Relaxed structures from a DFT study of these cases:
- Hf(NO3)4 adsorbed on a full inhibitor layer of bis(dimethylamino)dimethylsilane (bound by SiMe2(NMe2)2 → SiC4H12N* + C2H6N*; 1.3 per nm²) on bare W(110)
- the reaction Hf(NO3)4 → HfN4O12* (with its ring open) at a full inhibitor layer of bis(dimethylamino)dimethylsilane (bound by SiMe2(NMe2)2 → SiC4H12N* + C2H6N*; 1.3 per nm²) on bare W(110)
- the reaction Hf(NO3)4 → HfN4O12* (with its ring open) at a full inhibitor layer of bis(dimethylamino)dimethylsilane (bound by SiMe2(NMe2)2 → SiC4H12N* + C2H6N*; 1.3 per nm²), less one molecule per cell, on bare W(110)

They can include metastable forms and reference structures, such as a clean host or a free molecule. Learned potentials proposed many of the starting structures, and made any amorphous part.

A slab (C12H36HfN8O12Si2W84), relaxed in r2SCAN+rVV10 with the first 42 atoms held:
155
Lattice="12.9382 0 0 -5.9863 11.47 0 0 0 30" pbc="T T F"
W 3.862 0.273 6
W 11.586 0.819 6
W 6.373 1.365 6
W 1.159 1.912 6
W 8.883 2.458 6
W 3.669 3.004 6
W -1.545 3.55 6
W 6.179 4.096 6
W 0.965 4.643 6
W 8.69 5.189 6
W 3.476 5.735 6
W -1.738 6.281 6
W 5.986 6.827 6
W 0.772 7.374 6
W 8.497 7.92 6
W 3.283 8.466 6
W -1.931 9.012 6
W 5.793 9.558 6
W 0.579 10.104 6
W -4.635 10.651 6
W 3.09 11.197 6
W 0 0 8.235
W 7.724 0.546 8.235
W 2.51 1.092 8.235
W 10.235 1.639 8.235
W 5.021 2.185 8.235
W -0.193 2.731 8.235
W 7.531 3.277 8.235
W 2.317 3.823 8.235
W 10.042 4.37 8.235
W 4.828 4.916 8.235
W -0.386 5.462 8.235
W 7.338 6.008 8.235
W 2.124 6.554 8.235
W -3.09 7.101 8.235
W 4.635 7.647 8.235
W -0.579 8.193 8.235
W 7.145 8.739 8.235
W 1.931 9.285 8.235
W -3.283 9.832 8.235
W 4.441 10.378 8.235
W -0.772 10.924 8.235
W 3.876 0.269 10.444
W 0.79 7.384 10.447
W 11.577 0.808 10.463
W 6.382 1.372 10.485
W 1.141 1.933 10.462
W 8.879 2.452 10.48
W 3.669 2.993 10.472
W -1.539 3.56 10.456
W 6.185 4.098 10.48
W 0.972 4.648 10.469
W 8.7 5.217 10.516
W 3.469 5.714 10.466
W -1.727 6.302 10.472
W 5.99 6.833 10.455
W 8.49 7.904 10.546
W 3.298 8.479 10.461
W -1.944 8.997 10.487
W 5.79 9.566 10.471
W 0.577 10.11 10.468
W -4.643 10.652 10.478
W 3.076 11.193 10.479
W 2.542 1.17 12.602
W 10.264 1.614 12.575
W -0.188 2.709 12.59
W 10.127 4.411 12.595
W 4.797 4.93 12.585
W -0.365 5.481 12.578
W 2.101 6.578 12.601
W 4.601 7.63 12.568
W -3.292 9.942 12.646
W -0.787 10.933 12.573
W 7.748 0.572 12.74
W 5.028 2.217 12.701
W 7.495 3.275 12.67
W -0.567 8.231 12.7
W 7.101 8.678 12.668
W 1.914 9.284 12.653
W 4.456 10.379 12.741
W -5.962 11.465 12.665
W 2.295 3.854 12.812
W 7.309 5.964 12.751
W -2.983 7.185 12.975
O -4.981 10.113 13.857
N 7.786 4.443 14.445
O 7.346 7.344 14.366
H 9.906 3.848 14.511
N 8.737 7.402 14.594
N -1.51 7.837 14.566
H 7.696 1.434 14.749
Si 3.071 2.066 14.887
H 5.671 2.372 14.944
H -0.9 5.838 14.882
Si 2.588 10.367 14.865
N 4.429 10.432 15.018
N 2.253 3.709 15.095
C 9.089 4.352 15.109
H 5.809 4.645 15.121
H -2.609 9.59 15.108
H 0.341 2.777 15.173
H 4.556 8.32 15.247
H 10.646 1.06 15.254
H -0.852 9.739 15.285
C -0.981 6.783 15.437
C -1.7 9.051 15.394
C 7.923 0.591 15.452
C 6.816 4.631 15.532
H 3.944 4.924 15.466
H 9.444 5.3 15.51
H 6.075 9.203 15.495
H 12.092 0.099 15.584
C 4.813 2.149 15.604
H 0.368 4.503 15.587
C 11.004 0.126 15.697
C 0.908 3.564 15.686
H 2.392 5.707 15.737
C 4.998 9.23 15.664
H 0.004 7.051 15.834
H 9.023 3.634 15.938
C 2.941 4.766 15.854
O 8.891 7.715 15.898
H 6.994 0.405 15.99
H 1.205 0.729 15.988
H 5 1.161 16.028
H 6.987 5.584 16.033
H 8.646 1.031 16.143
C 2.259 0.933 16.167
H 2.357 8.231 16.187
H -3.196 11.449 16.155
H 6.902 3.83 16.274
H -1.66 6.592 16.279
C 2.05 9.269 16.315
H 4.858 2.887 16.408
H 0.963 9.292 16.401
H -1.786 8.791 16.456
H 0.976 3.298 16.748
H 4.807 9.248 16.742
H 10.769 0.112 16.77
H 2.991 4.514 16.921
H 2.373 1.37 17.165
H 2.468 9.647 17.255
O 6.339 7.154 17.63
O 7.371 9.771 17.745
Hf 8.408 7.822 17.764
O 8.696 5.638 18.044
N 9.884 5.779 18.529
N -4.656 10.348 18.458
O -2.725 7.041 18.65
O -3.617 9.572 18.632
O -2.326 4.878 18.81
N 6.125 7.193 18.915
O -4.745 11.445 18.911
O 5.079 6.914 19.411
O 7.167 7.57 19.576

A slab (C12H36HfN8O12Si2W84), relaxed in r2SCAN+rVV10 with the first 42 atoms held:
155
Lattice="12.9382 0 0 -5.9863 11.47 0 0 0 30" pbc="T T F"
W 3.862 0.273 6
W 11.586 0.819 6
W 6.373 1.365 6
W 1.159 1.912 6
W 8.883 2.458 6
W 3.669 3.004 6
W -1.545 3.55 6
W 6.179 4.096 6
W 0.965 4.643 6
W 8.69 5.189 6
W 3.476 5.735 6
W -1.738 6.281 6
W 5.986 6.827 6
W 0.772 7.374 6
W 8.497 7.92 6
W 3.283 8.466 6
W -1.931 9.012 6
W 5.793 9.558 6
W 0.579 10.104 6
W -4.635 10.651 6
W 3.09 11.197 6
W 0 0 8.235
W 7.724 0.546 8.235
W 2.51 1.092 8.235
W 10.235 1.639 8.235
W 5.021 2.185 8.235
W -0.193 2.731 8.235
W 7.531 3.277 8.235
W 2.317 3.823 8.235
W 10.042 4.37 8.235
W 4.828 4.916 8.235
W -0.386 5.462 8.235
W 7.338 6.008 8.235
W 2.124 6.554 8.235
W -3.09 7.101 8.235
W 4.635 7.647 8.235
W -0.579 8.193 8.235
W 7.145 8.739 8.235
W 1.931 9.285 8.235
W -3.283 9.832 8.235
W 4.441 10.378 8.235
W -0.772 10.924 8.235
W 3.872 0.272 10.449
W -1.543 3.55 10.45
W 11.575 0.797 10.474
W 6.379 1.378 10.497
W 1.151 1.931 10.462
W 8.874 2.441 10.48
W 3.668 2.994 10.479
W 6.182 4.097 10.492
W 0.971 4.644 10.475
W 8.689 5.196 10.482
W 3.469 5.717 10.479
W -1.728 6.298 10.475
W 5.987 6.835 10.46
W 0.787 7.382 10.46
W 8.485 7.909 10.475
W 3.298 8.479 10.47
W -1.932 9.005 10.473
W 5.79 9.555 10.47
W 0.575 10.107 10.476
W -4.64 10.649 10.462
W 3.076 11.191 10.487
W 2.504 1.087 12.623
W 10.24 1.634 12.592
W -0.199 2.699 12.602
W 10.097 4.377 12.582
W 4.789 4.92 12.591
W -0.362 5.457 12.584
W 2.106 6.584 12.61
W 4.643 7.636 12.596
W 7.159 8.71 12.621
W 1.903 9.283 12.648
W -3.306 9.858 12.595
W -0.792 10.931 12.587
W 6.955 11.461 12.609
W 7.727 0.577 12.75
W 5.002 2.198 12.71
W 7.496 3.312 12.697
W 7.419 6.02 12.699
W -3.043 7.089 12.721
W -0.605 8.226 12.727
W 2.293 3.836 12.799
W 4.468 10.372 12.783
N 7.593 4.682 14.435
N -1.848 7.706 14.473
H 7.647 1.449 14.735
H 9.746 4.534 14.709
H -1.026 5.784 14.848
H -2.814 9.611 14.787
Si 3.034 2.008 14.908
H 5.634 2.446 14.92
H 5.529 4.732 14.89
Si 2.546 10.388 14.872
H 0.286 2.615 15.043
N 4.388 10.381 15.049
N 2.161 3.634 15.065
H 10.698 0.996 15.304
C 8.8 4.691 15.267
H 4.399 8.265 15.269
C -2.376 8.765 15.346
C 7.929 0.63 15.449
H 0.218 4.352 15.446
C 6.492 4.885 15.39
C -1.277 6.706 15.391
H 5.973 9.06 15.499
C 4.789 2.178 15.586
C 0.791 3.436 15.576
H 3.775 4.911 15.58
H 6.121 11.439 15.592
C 11.023 0.044 15.73
C 4.899 9.148 15.683
H 2.173 5.613 15.788
H 8.911 5.654 15.784
H 6.517 5.904 15.789
C 2.76 4.694 15.895
H -0.375 7.091 15.878
H 7.033 0.462 16.048
H 5.029 1.199 16.004
H 8.759 3.888 16.013
H -3.166 8.368 15.994
H -1.582 9.202 15.967
H 1.24 0.657 16.082
H 8.691 1.102 16.073
H 2.131 8.224 16.102
H 6.554 4.179 16.223
H -1.996 6.417 16.169
C 2.282 0.918 16.256
C 1.895 9.277 16.257
H 0.807 9.378 16.271
H -3.142 11.455 16.3
H 4.81 2.916 16.392
H 0.806 3.171 16.64
H 10.803 0.027 16.806
H 4.715 9.174 16.766
H 2.762 4.404 16.952
H 2.368 1.405 17.236
H 2.282 9.584 17.235
O -5.037 9.749 17.25
O 7.343 7.622 17.376
N 7.635 8.779 17.899
O 3.309 6.794 18.149
O 5.266 5.783 18.239
O 10.025 4.589 18.399
O 7.846 4.913 18.389
N 4.438 6.738 18.541
N 9.063 5.218 18.731
O 7.596 8.756 19.189
Hf 6.952 6.673 19.32
O 4.987 7.634 19.3
O 9.107 6.297 19.449
O 6.401 5.286 20.904
O 7.063 7.271 21.4
N 6.647 6.131 21.864
O 6.505 5.89 23.018

A slab (C12H36HfN8O12Si2W84), relaxed in r2SCAN+rVV10 with the first 42 atoms held:
155
Lattice="12.9382 0 0 -5.9863 11.47 0 0 0 30" pbc="T T F"
W 3.862 0.273 6
W 11.586 0.819 6
W 6.373 1.365 6
W 1.159 1.912 6
W 8.883 2.458 6
W 3.669 3.004 6
W -1.545 3.55 6
W 6.179 4.096 6
W 0.965 4.643 6
W 8.69 5.189 6
W 3.476 5.735 6
W -1.738 6.281 6
W 5.986 6.827 6
W 0.772 7.374 6
W 8.497 7.92 6
W 3.283 8.466 6
W -1.931 9.012 6
W 5.793 9.558 6
W 0.579 10.104 6
W -4.635 10.651 6
W 3.09 11.197 6
W 0 0 8.235
W 7.724 0.546 8.235
W 2.51 1.092 8.235
W 10.235 1.639 8.235
W 5.021 2.185 8.235
W -0.193 2.731 8.235
W 7.531 3.277 8.235
W 2.317 3.823 8.235
W 10.042 4.37 8.235
W 4.828 4.916 8.235
W -0.386 5.462 8.235
W 7.338 6.008 8.235
W 2.124 6.554 8.235
W -3.09 7.101 8.235
W 4.635 7.647 8.235
W -0.579 8.193 8.235
W 7.145 8.739 8.235
W 1.931 9.285 8.235
W -3.283 9.832 8.235
W 4.441 10.378 8.235
W -0.772 10.924 8.235
W 3.873 0.274 10.449
W -1.544 3.55 10.449
W 11.574 0.796 10.473
W 6.379 1.38 10.498
W 1.15 1.931 10.46
W 8.873 2.441 10.481
W 3.667 2.994 10.478
W 6.182 4.097 10.495
W 0.97 4.644 10.474
W 8.688 5.195 10.482
W 3.469 5.718 10.479
W -1.728 6.297 10.472
W 5.988 6.835 10.46
W 0.788 7.383 10.459
W 8.484 7.908 10.475
W 3.298 8.479 10.468
W -1.932 9.006 10.47
W 5.79 9.554 10.471
W 0.575 10.11 10.474
W -4.641 10.648 10.461
W 3.076 11.19 10.488
W 2.496 1.088 12.619
W 10.238 1.633 12.592
W -0.2 2.698 12.599
W 10.096 4.377 12.578
W 4.789 4.923 12.588
W -0.362 5.457 12.584
W 2.109 6.584 12.608
W 4.645 7.636 12.598
W 7.159 8.709 12.622
W -3.307 9.858 12.596
W -0.79 10.933 12.584
W 6.953 11.459 12.61
W 7.726 0.577 12.749
W 5 2.201 12.716
W 7.499 3.315 12.706
W 7.42 6.017 12.712
W -3.044 7.087 12.712
W -0.599 8.227 12.714
W 1.908 9.281 12.651
W 2.29 3.837 12.798
W 4.467 10.372 12.788
N -1.836 7.702 14.446
N 7.62 4.682 14.46
H 7.636 1.436 14.727
H 9.783 4.569 14.699
H -0.998 5.783 14.807
H -2.823 9.596 14.758
Si 3.023 2.001 14.899
H 5.628 2.443 14.861
Si 2.538 10.371 14.88
H 5.572 4.745 14.957
H 0.283 2.639 15.076
N 2.169 3.636 15.074
N 4.384 10.412 15.051
H 10.622 1.039 15.279
C 8.84 4.684 15.273
H 4.469 8.302 15.293
C -2.352 8.767 15.319
C 7.887 0.604 15.44
C 6.542 4.858 15.445
C -1.25 6.704 15.357
C 4.789 2.162 15.537
H 0.24 4.375 15.482
H 3.796 4.905 15.539
H 6.009 9.155 15.539
H 12.064 0.066 15.588
C 0.804 3.452 15.604
C 10.977 0.104 15.72
C 4.929 9.205 15.709
H 2.203 5.614 15.789
H 8.946 5.627 15.823
H -0.347 7.092 15.839
H 5.043 1.182 15.939
C 2.79 4.694 15.888
H 6.591 5.859 15.891
H -1.546 9.231 15.901
H 6.972 0.43 16.005
H 8.825 3.85 15.988
H -3.11 8.373 16.001
H 1.24 0.671 16.111
H 8.622 1.069 16.101
H -1.957 6.412 16.142
H 6.613 4.113 16.246
H 2.185 8.232 16.182
C 2.29 0.914 16.266
H 0.821 9.349 16.304
C 1.913 9.281 16.298
H -3.133 11.449 16.284
H 4.836 2.888 16.351
H 0.832 3.188 16.669
H 10.755 0.093 16.795
H 4.737 9.236 16.788
H 2.816 4.406 16.947
H 2.406 1.4 17.244
H 2.282 9.644 17.264
O -1.15 10.753 17.938
O -3.823 9.371 18.137
O 7.306 10.622 18.221
O -1.558 7.929 18.347
O 6.051 1.065 18.4
O 0.402 6.973 18.621
N -4.543 10.339 18.621
N 5.323 0.182 18.748
N -0.407 7.792 18.935
Hf -2.176 9.649 19.541
O -3.932 10.958 19.583
O -0.243 8.656 19.884
O 4.929 -0.001 19.965
O -3.232 8.147 20.716
O -2.267 9.793 21.706
N -2.978 8.719 21.858
O -3.352 8.307 22.906

A slab (C12H36HfN8O12Si2W84), relaxed in r2SCAN+rVV10 with the first 42 atoms held:
155
Lattice="12.9382 0 0 -5.9863 11.47 0 0 0 30" pbc="T T F"
W 3.862 0.273 6
W 11.586 0.819 6
W 6.373 1.365 6
W 1.159 1.912 6
W 8.883 2.458 6
W 3.669 3.004 6
W -1.545 3.55 6
W 6.179 4.096 6
W 0.965 4.643 6
W 8.69 5.189 6
W 3.476 5.735 6
W -1.738 6.281 6
W 5.986 6.827 6
W 0.772 7.374 6
W 8.497 7.92 6
W 3.283 8.466 6
W -1.931 9.012 6
W 5.793 9.558 6
W 0.579 10.104 6
W -4.635 10.651 6
W 3.09 11.197 6
W 0 0 8.235
W 7.724 0.546 8.235
W 2.51 1.092 8.235
W 10.235 1.639 8.235
W 5.021 2.185 8.235
W -0.193 2.731 8.235
W 7.531 3.277 8.235
W 2.317 3.823 8.235
W 10.042 4.37 8.235
W 4.828 4.916 8.235
W -0.386 5.462 8.235
W 7.338 6.008 8.235
W 2.124 6.554 8.235
W -3.09 7.101 8.235
W 4.635 7.647 8.235
W -0.579 8.193 8.235
W 7.145 8.739 8.235
W 1.931 9.285 8.235
W -3.283 9.832 8.235
W 4.441 10.378 8.235
W -0.772 10.924 8.235
W 3.871 0.272 10.45
W 11.574 0.797 10.474
W 6.38 1.379 10.497
W 1.152 1.932 10.463
W 8.874 2.442 10.48
W 3.669 2.994 10.479
W -1.544 3.55 10.45
W 6.182 4.098 10.492
W 0.971 4.644 10.475
W 8.69 5.197 10.482
W 3.469 5.718 10.479
W -1.728 6.298 10.475
W 5.988 6.835 10.46
W 0.787 7.382 10.462
W 8.485 7.91 10.474
W 3.298 8.48 10.47
W -1.932 9.004 10.474
W 5.79 9.555 10.47
W 0.574 10.107 10.476
W -4.64 10.649 10.462
W 3.076 11.19 10.488
W 2.505 1.087 12.622
W 10.239 1.635 12.593
W -0.199 2.699 12.602
W 10.096 4.378 12.582
W 4.789 4.92 12.591
W -0.361 5.457 12.585
W 2.107 6.583 12.612
W 4.644 7.638 12.596
W 7.159 8.711 12.623
W 1.906 9.282 12.649
W -3.307 9.857 12.596
W -0.792 10.931 12.588
W 6.955 11.461 12.609
W 7.726 0.578 12.747
W 5.002 2.198 12.711
W 7.494 3.312 12.698
W 7.421 6.02 12.699
W -3.044 7.089 12.721
W -0.603 8.226 12.729
W 2.292 3.836 12.8
W 4.467 10.373 12.787
N 7.588 4.684 14.436
N -1.845 7.7 14.475
H 9.739 4.53 14.715
H 7.665 1.443 14.754
H -1.035 5.771 14.841
H -2.792 9.612 14.793
Si 3.035 2.015 14.906
H 5.637 2.443 14.93
H 5.523 4.743 14.885
Si 2.546 10.376 14.874
H 0.285 2.615 15.042
N 2.159 3.638 15.065
N 4.389 10.406 15.051
H 10.644 1.03 15.29
C 8.793 4.69 15.272
H 4.452 8.292 15.29
C 6.485 4.894 15.387
C -1.277 6.694 15.388
C -2.372 8.757 15.352
C 7.898 0.604 15.46
H 0.215 4.351 15.451
H 6.004 9.127 15.518
H 12.081 0.044 15.585
C 4.787 2.189 15.592
C 0.79 3.435 15.577
H 3.767 4.92 15.578
C 10.995 0.09 15.723
C 4.927 9.19 15.699
H 2.162 5.617 15.784
H 8.904 5.652 15.789
H 6.513 5.913 15.783
C 2.753 4.701 15.894
H -0.371 7.072 15.874
H 6.975 0.422 16.01
H 5.019 1.218 16.03
H 8.748 3.887 16.017
H -3.172 8.364 15.988
H -1.579 9.181 15.985
H 1.237 0.662 16.072
H 8.631 1.051 16.136
H 2.194 8.209 16.117
C 2.281 0.915 16.245
H 6.542 4.19 16.222
H -1.997 6.407 16.167
H 0.826 9.313 16.259
C 1.917 9.253 16.259
H -3.147 11.448 16.27
H 4.801 2.94 16.386
H 0.808 3.167 16.641
H 10.775 0.077 16.799
H 4.74 9.223 16.782
H 2.755 4.414 16.951
H 2.376 1.386 17.23
H 2.279 9.584 17.239
O -4.998 9.745 17.292
O 7.334 7.628 17.391
N 7.634 8.778 17.928
O 5.205 5.81 18.205
O 3.237 6.802 18.16
O 7.773 4.909 18.389
O 9.943 4.543 18.456
N 4.372 6.754 18.532
N 8.985 5.187 18.768
O 7.557 8.747 19.217
Hf 6.885 6.673 19.317
O 4.924 7.643 19.298
O 9.03 6.257 19.498
O 6.289 5.279 20.88
O 6.971 7.251 21.406
N 6.528 6.114 21.851
O 6.359 5.865 23

A slab (C12H36HfN8O12Si2W84), relaxed in r2SCAN+rVV10 with the first 42 atoms held:
155
Lattice="12.9382 0 0 -5.9863 11.47 0 0 0 30" pbc="T T F"
W 3.862 0.273 6
W 11.586 0.819 6
W 6.373 1.365 6
W 1.159 1.912 6
W 8.883 2.458 6
W 3.669 3.004 6
W -1.545 3.55 6
W 6.179 4.096 6
W 0.965 4.643 6
W 8.69 5.189 6
W 3.476 5.735 6
W -1.738 6.281 6
W 5.986 6.827 6
W 0.772 7.374 6
W 8.497 7.92 6
W 3.283 8.466 6
W -1.931 9.012 6
W 5.793 9.558 6
W 0.579 10.104 6
W -4.635 10.651 6
W 3.09 11.197 6
W 0 0 8.235
W 7.724 0.546 8.235
W 2.51 1.092 8.235
W 10.235 1.639 8.235
W 5.021 2.185 8.235
W -0.193 2.731 8.235
W 7.531 3.277 8.235
W 2.317 3.823 8.235
W 10.042 4.37 8.235
W 4.828 4.916 8.235
W -0.386 5.462 8.235
W 7.338 6.008 8.235
W 2.124 6.554 8.235
W -3.09 7.101 8.235
W 4.635 7.647 8.235
W -0.579 8.193 8.235
W 7.145 8.739 8.235
W 1.931 9.285 8.235
W -3.283 9.832 8.235
W 4.441 10.378 8.235
W -0.772 10.924 8.235
W 3.874 0.272 10.428
W 1.144 1.942 10.45
W -1.544 3.55 10.436
W -4.645 10.655 10.45
W 11.571 0.8 10.469
W 6.377 1.364 10.484
W 8.887 2.444 10.482
W 3.662 2.994 10.469
W 6.183 4.087 10.502
W 0.975 4.647 10.477
W 8.689 5.181 10.5
W 3.471 5.721 10.482
W -1.728 6.296 10.491
W 5.988 6.827 10.495
W 0.789 7.38 10.459
W 8.476 7.909 10.52
W 3.303 8.469 10.459
W -1.929 9.005 10.473
W 5.774 9.547 10.468
W 0.582 10.099 10.471
W 3.081 11.186 10.485
W -0.011 0.036 12.57
W 2.48 1.099 12.598
W 10.221 1.653 12.599
W -0.234 2.741 12.594
W 4.731 4.816 12.603
W -0.367 5.469 12.577
W 2.149 6.572 12.609
W 1.983 9.245 12.636
W -3.279 9.961 12.607
W -0.785 10.914 12.582
W 7.716 0.537 12.738
W 4.96 2.141 12.678
W 7.408 3.212 12.717
W 10.04 4.4 12.654
W 4.697 7.597 12.684
W -0.514 8.235 12.745
W 7.185 8.77 12.686
W 2.265 3.821 12.837
W -2.975 7.229 12.791
W 4.462 10.376 12.761
W 7.433 5.873 12.851
N 9.185 5.742 13.796
O 6.339 7.364 13.874
O -4.098 8.644 13.862
N 7.147 4.322 14.527
N -1.547 7.701 14.509
H 5.006 4.553 14.619
H -1.131 5.612 14.651
H 7.482 1.295 14.776
H 0.136 2.533 14.914
Si 2.618 10.33 14.875
Si 2.87 1.877 14.97
H -2.046 9.709 15.01
N 4.432 10.633 15.012
H 10.284 1.291 15.062
H 5.445 2.294 15.097
N 2.021 3.527 15.102
H 9.045 3.618 15.191
C 5.94 4.785 15.197
C -1.228 6.512 15.299
H 11.887 0.612 15.411
H 0.065 4.248 15.431
H 5.974 5.846 15.436
C 7.743 0.446 15.458
C 0.621 3.319 15.523
H 4.842 8.598 15.481
C -1.895 8.743 15.502
C 10.815 0.465 15.562
C 8.151 4.089 15.597
H 6.231 9.68 15.61
C 4.597 1.97 15.722
H 3.602 4.762 15.821
C 5.154 9.594 15.783
H 6.8 0.135 15.906
H 2.004 5.497 15.864
H -0.3 6.655 15.86
H 0.98 0.53 16.013
H 4.816 0.945 16.026
C 2.557 4.564 16.013
H -2.058 6.273 15.977
H -2.804 8.448 16.038
H 5.77 4.238 16.13
H 8.43 5.03 16.083
H 2.666 8.138 16.114
C 2.028 0.738 16.225
H 8.353 0.93 16.225
H -1.066 8.852 16.21
H 1.089 8.928 16.183
C 2.166 9.1 16.228
H -3.437 11.248 16.209
H 7.703 3.411 16.331
H 10.597 0.522 16.636
H 4.606 2.591 16.621
H 0.571 2.976 16.563
O 8.638 7.074 16.824
H 4.962 9.717 16.852
H 2.44 4.255 17.058
H 2.107 1.14 17.242
H 2.41 9.5 17.218
O 5.664 7.047 17.364
O 7.145 9.377 18.228
O 3.697 6.874 18.291
Hf 7.641 7.181 18.302
N 4.887 7.032 18.418
O 7.18 4.986 18.499
N -4.888 9.696 19.086
N 8.183 4.764 19.274
O -4.661 10.825 19.409
O 5.476 7.187 19.515
O 8.531 3.667 19.6
O 8.786 5.838 19.647
O -4.246 8.682 19.553

A slab (C6H18HfN6O12SiW84), relaxed in r2SCAN+rVV10 with the first 42 atoms held:
128
Lattice="12.9382 0 0 -5.9863 11.47 0 0 0 27.5" pbc="T T F"
W 3.862 0.273 6
W 11.586 0.819 6
W 6.373 1.365 6
W 1.159 1.912 6
W 8.883 2.458 6
W 3.669 3.004 6
W -1.545 3.55 6
W 6.179 4.096 6
W 0.965 4.643 6
W 8.69 5.189 6
W 3.476 5.735 6
W -1.738 6.281 6
W 5.986 6.827 6
W 0.772 7.374 6
W 8.497 7.92 6
W 3.283 8.466 6
W -1.931 9.012 6
W 5.793 9.558 6
W 0.579 10.104 6
W -4.635 10.651 6
W 3.09 11.197 6
W 0 0 8.235
W 7.724 0.546 8.235
W 2.51 1.092 8.235
W 10.235 1.639 8.235
W 5.021 2.185 8.235
W -0.193 2.731 8.235
W 7.531 3.277 8.235
W 2.317 3.823 8.235
W 10.042 4.37 8.235
W 4.828 4.916 8.235
W -0.386 5.462 8.235
W 7.338 6.008 8.235
W 2.124 6.554 8.235
W -3.09 7.101 8.235
W 4.635 7.647 8.235
W -0.579 8.193 8.235
W 7.145 8.739 8.235
W 1.931 9.285 8.235
W -3.283 9.832 8.235
W 4.441 10.378 8.235
W -0.772 10.924 8.235
W 3.832 0.249 10.471
W 11.576 0.806 10.473
W 6.378 1.366 10.468
W 1.157 1.92 10.461
W 8.884 2.447 10.464
W 3.67 2.997 10.459
W -1.527 3.574 10.467
W 6.187 4.103 10.471
W 0.977 4.642 10.467
W 8.693 5.209 10.485
W 3.473 5.732 10.466
W -1.721 6.286 10.464
W 5.989 6.831 10.46
W 0.771 7.354 10.485
W 8.499 7.944 10.498
W 3.296 8.476 10.47
W -1.943 8.995 10.521
W 5.79 9.552 10.47
W 0.57 10.111 10.479
W -4.65 10.658 10.454
W 3.084 11.191 10.48
W 10.069 4.359 12.549
W 0.03 0.002 12.581
W 2.509 1.102 12.602
W 10.248 1.655 12.592
W 4.99 2.171 12.605
W -0.163 2.733 12.596
W 2.316 3.811 12.637
W 4.798 4.91 12.599
W 2.138 6.545 12.619
W 4.636 7.638 12.601
W 7.107 8.726 12.612
W 2.023 9.268 12.633
W -0.75 10.984 12.615
W 7.742 0.601 12.703
W 7.465 3.284 12.67
W 7.335 5.972 12.708
W -0.57 8.17 12.657
W -0.361 5.475 12.794
W -3.114 7.077 12.823
W 4.466 10.407 12.776
W -3.371 9.843 12.976
O -0.448 9.667 14.192
N 7.416 4.546 14.435
O -3.28 6.917 14.648
H 7.42 1.294 14.735
H 9.543 4.421 14.763
H 5.304 4.741 14.823
O -0.669 5.786 14.805
O -3.175 9.615 14.767
H 10.088 1.492 14.9
Si 2.678 10.378 14.884
N 4.462 10.854 14.984
H 11.766 1.005 15.294
C 8.586 4.363 15.31
C 6.243 4.451 15.328
C 7.674 0.442 15.419
C 10.713 0.754 15.441
H 5.198 8.925 15.487
N -0.678 9.743 15.497
H 6.367 10.235 15.616
H 6.102 3.429 15.703
H 6.716 0.084 15.805
H 8.548 3.375 15.784
C 5.326 9.962 15.788
N -1.171 5.276 15.887
O -0.834 8.535 15.943
H 8.645 5.124 16.09
O 7.812 8.401 16.065
H 8.22 0.935 16.228
H 6.347 5.133 16.177
Hf -2.864 8.096 16.222
H 3.122 8.293 16.16
H 1.43 8.746 16.299
C 2.444 9.138 16.278
H 10.47 0.87 16.505
O -1.754 6.096 16.614
N 7.536 7.513 16.938
H 5.097 10.058 16.856
H 2.642 9.618 17.242
O 6.418 7.215 17.258
O 8.583 6.951 17.439
O -3.175 9.813 17.563
O -2.083 8.139 18.354
N -2.499 9.328 18.564
O -2.29 9.947 19.561
